Relaxed structures from a DFT study of RhCl2 adsorbed on Rh(111) precovered with 15.9 Si per nm²

They can include metastable forms and reference structures, such as a clean host or a free molecule. Learned potentials proposed many of the starting structures, and made any amorphous part.

A slab (Cl2Rh65Si16), relaxed in rev-vdW-DF2 with the first 32 atoms held:
83
Lattice="10.7803 0 0 -5.3901 9.336 0 0 0 25" pbc="T T F"
Rh 0 1.556 6
Rh 2.695 1.556 6
Rh 5.39 1.556 6
Rh 8.085 1.556 6
Rh -1.347 3.89 6
Rh 1.347 3.89 6
Rh 4.043 3.89 6
Rh 6.738 3.89 6
Rh -2.695 6.224 6
Rh 0 6.224 6
Rh 2.695 6.224 6
Rh 5.39 6.224 6
Rh -4.043 8.558 6
Rh -1.348 8.558 6
Rh 1.348 8.558 6
Rh 4.043 8.558 6
Rh 1.347 0.778 8.2
Rh 4.043 0.778 8.2
Rh 6.738 0.778 8.2
Rh 9.433 0.778 8.2
Rh 0 3.112 8.2
Rh 2.695 3.112 8.2
Rh 5.39 3.112 8.2
Rh 8.085 3.112 8.2
Rh -1.347 5.446 8.2
Rh 1.347 5.446 8.2
Rh 4.043 5.446 8.2
Rh 6.738 5.446 8.2
Rh -2.695 7.78 8.2
Rh 0 7.78 8.2
Rh 2.695 7.78 8.2
Rh 5.39 7.78 8.2
Rh 5.378 4.665 10.346
Rh -4.046 7.014 10.346
Rh 2.698 0.009 10.358
Rh 10.77 0.001 10.377
Rh -1.348 2.337 10.357
Rh 1.342 2.337 10.372
Rh 4.037 2.327 10.358
Rh 6.734 2.334 10.353
Rh -0.002 4.667 10.357
Rh 2.689 4.676 10.377
Rh 8.082 4.67 10.357
Rh -1.349 7.006 10.353
Rh 1.348 7.013 10.395
Rh 4.032 7.008 10.374
Rh 0.006 9.333 10.387
Rh 2.686 9.33 10.395
Rh -0.007 1.56 12.647
Rh 2.697 1.555 12.649
Rh 5.4 1.57 12.644
Rh 8.085 1.582 12.609
Rh -1.349 3.891 12.641
Rh 1.34 3.894 12.647
Rh 4.039 3.879 12.62
Rh 6.738 3.9 12.624
Rh -2.703 6.218 12.624
Rh -0.023 6.211 12.609
Rh 5.424 6.205 12.574
Rh -1.354 8.543 12.643
Rh -4.035 8.566 12.62
Rh 2.731 6.223 12.739
Rh 4.062 8.527 12.739
Rh 1.348 8.558 12.794
Si 5.122 0.154 14.53
Si 8.254 0.21 14.524
Si 1.25 6.751 14.524
Si 0.044 0.045 14.588
Si 1.344 2.336 14.585
Si -1.337 2.401 14.618
Si 4.023 2.382 14.599
Si 6.76 2.437 14.567
Si -0.053 4.625 14.618
Si 2.678 4.608 14.588
Si 5.37 4.608 14.577
Si 8.062 4.681 14.605
Si -1.425 6.932 14.567
Si 4.266 6.873 14.555
Si -4 7.049 14.577
Si -2.747 9.329 14.599
Rh 1.282 8.596 15.866
Cl 3.735 7.179 16.636
Cl 0.672 8.954 18.026

A slab (Cl2Rh65Si16), relaxed in rev-vdW-DF2 with the first 32 atoms held:
83
Lattice="10.7803 0 0 -5.3901 9.336 0 0 0 25" pbc="T T F"
Rh 0 1.556 6
Rh 2.695 1.556 6
Rh 5.39 1.556 6
Rh 8.085 1.556 6
Rh -1.347 3.89 6
Rh 1.347 3.89 6
Rh 4.043 3.89 6
Rh 6.738 3.89 6
Rh -2.695 6.224 6
Rh 0 6.224 6
Rh 2.695 6.224 6
Rh 5.39 6.224 6
Rh -4.043 8.558 6
Rh -1.348 8.558 6
Rh 1.348 8.558 6
Rh 4.043 8.558 6
Rh 1.347 0.778 8.2
Rh 4.043 0.778 8.2
Rh 6.738 0.778 8.2
Rh 9.433 0.778 8.2
Rh 0 3.112 8.2
Rh 2.695 3.112 8.2
Rh 5.39 3.112 8.2
Rh 8.085 3.112 8.2
Rh -1.347 5.446 8.2
Rh 1.347 5.446 8.2
Rh 4.043 5.446 8.2
Rh 6.738 5.446 8.2
Rh -2.695 7.78 8.2
Rh 0 7.78 8.2
Rh 2.695 7.78 8.2
Rh 5.39 7.78 8.2
Rh 4.029 2.337 10.348
Rh 6.743 2.331 10.335
Rh 5.381 4.678 10.348
Rh 2.692 0 10.375
Rh 5.39 0.001 10.368
Rh 10.774 0.004 10.37
Rh -1.348 2.347 10.382
Rh 1.337 2.337 10.369
Rh -0.013 4.673 10.379
Rh 2.686 4.673 10.355
Rh 8.084 4.667 10.368
Rh -4.044 7.005 10.375
Rh -1.35 7.003 10.367
Rh 1.337 7.011 10.379
Rh 4.034 7.01 10.368
Rh 2.684 9.33 10.382
Rh 0.001 1.565 12.646
Rh 2.697 1.558 12.649
Rh 5.396 1.593 12.576
Rh 8.093 1.551 12.623
Rh 1.359 3.888 12.642
Rh 4.051 3.885 12.627
Rh 6.708 3.867 12.576
Rh 0.014 6.216 12.623
Rh 2.702 6.215 12.642
Rh 5.39 6.222 12.648
Rh 4.035 8.552 12.646
Rh -2.726 6.181 12.668
Rh -4.043 8.558 12.659
Rh -1.326 8.607 12.668
Rh -1.383 3.905 12.774
Rh 1.317 8.582 12.774
Si -1.436 7.053 14.38
Si 2.684 0.009 14.596
Si 8.125 0.015 14.618
Si 10.772 0.005 14.575
Si 5.376 0.263 14.632
Si 1.381 2.28 14.609
Si 6.808 2.293 14.584
Si 9.439 2.292 14.618
Si 4.042 2.35 14.6
Si 0.096 4.458 14.559
Si 7.85 4.549 14.631
Si 2.785 4.616 14.564
Si 5.376 4.662 14.599
Si 1.577 7.024 14.559
Si 4.105 7 14.609
Si 6.724 7.008 14.596
Rh -0.058 6.258 15.956
Cl -2.144 5.05 16.83
Cl -0.056 8.664 16.833

A slab (Cl2Rh65Si16), relaxed in rev-vdW-DF2 with the first 32 atoms held:
83
Lattice="10.7803 0 0 -5.3901 9.336 0 0 0 25" pbc="T T F"
Rh 0 1.556 6
Rh 2.695 1.556 6
Rh 5.39 1.556 6
Rh 8.085 1.556 6
Rh -1.347 3.89 6
Rh 1.347 3.89 6
Rh 4.043 3.89 6
Rh 6.738 3.89 6
Rh -2.695 6.224 6
Rh 0 6.224 6
Rh 2.695 6.224 6
Rh 5.39 6.224 6
Rh -4.043 8.558 6
Rh -1.348 8.558 6
Rh 1.348 8.558 6
Rh 4.043 8.558 6
Rh 1.347 0.778 8.2
Rh 4.043 0.778 8.2
Rh 6.738 0.778 8.2
Rh 9.433 0.778 8.2
Rh 0 3.112 8.2
Rh 2.695 3.112 8.2
Rh 5.39 3.112 8.2
Rh 8.085 3.112 8.2
Rh -1.347 5.446 8.2
Rh 1.347 5.446 8.2
Rh 4.043 5.446 8.2
Rh 6.738 5.446 8.2
Rh -2.695 7.78 8.2
Rh 0 7.78 8.2
Rh 2.695 7.78 8.2
Rh 5.39 7.78 8.2
Rh 4.03 2.331 10.346
Rh 5.386 4.679 10.346
Rh 5.386 -0.001 10.353
Rh 8.085 0.003 10.357
Rh 10.774 0.003 10.371
Rh 1.341 2.342 10.377
Rh 6.734 2.335 10.357
Rh 9.43 2.332 10.357
Rh -2.697 4.671 10.353
Rh 0 4.679 10.396
Rh 2.685 4.674 10.374
Rh -4.04 7.011 10.358
Rh -1.342 6.998 10.387
Rh 1.338 6.996 10.395
Rh 4.032 7.003 10.377
Rh -2.702 9.329 10.358
Rh 2.691 1.545 12.619
Rh -0.008 1.56 12.647
Rh 5.391 1.565 12.624
Rh 8.084 1.556 12.641
Rh -1.371 3.876 12.608
Rh 4.077 3.87 12.575
Rh 6.729 3.884 12.623
Rh -2.702 6.209 12.644
Rh 5.398 6.231 12.62
Rh -4.04 8.556 12.648
Rh -1.338 8.572 12.643
Rh 1.347 8.584 12.608
Rh 4.035 8.562 12.646
Rh 1.384 3.889 12.739
Rh 2.714 6.194 12.739
Rh 0 6.224 12.797
Si -0.099 4.414 14.524
Si -1.615 7.159 14.531
Si 1.514 7.212 14.525
Si 2.673 0.048 14.599
Si 10.777 0.002 14.585
Si 5.413 0.104 14.567
Si 8.096 0.065 14.617
Si 1.33 2.273 14.588
Si 4.021 2.273 14.576
Si 6.716 2.348 14.604
Si 9.378 2.289 14.618
Si 2.918 4.54 14.553
Si 8.006 4.597 14.566
Si 5.432 4.714 14.577
Si 4.086 7.047 14.586
Si 6.686 6.994 14.598
Rh -0.068 6.259 15.865
Cl 2.388 4.841 16.633
Cl -0.681 6.6 18.026
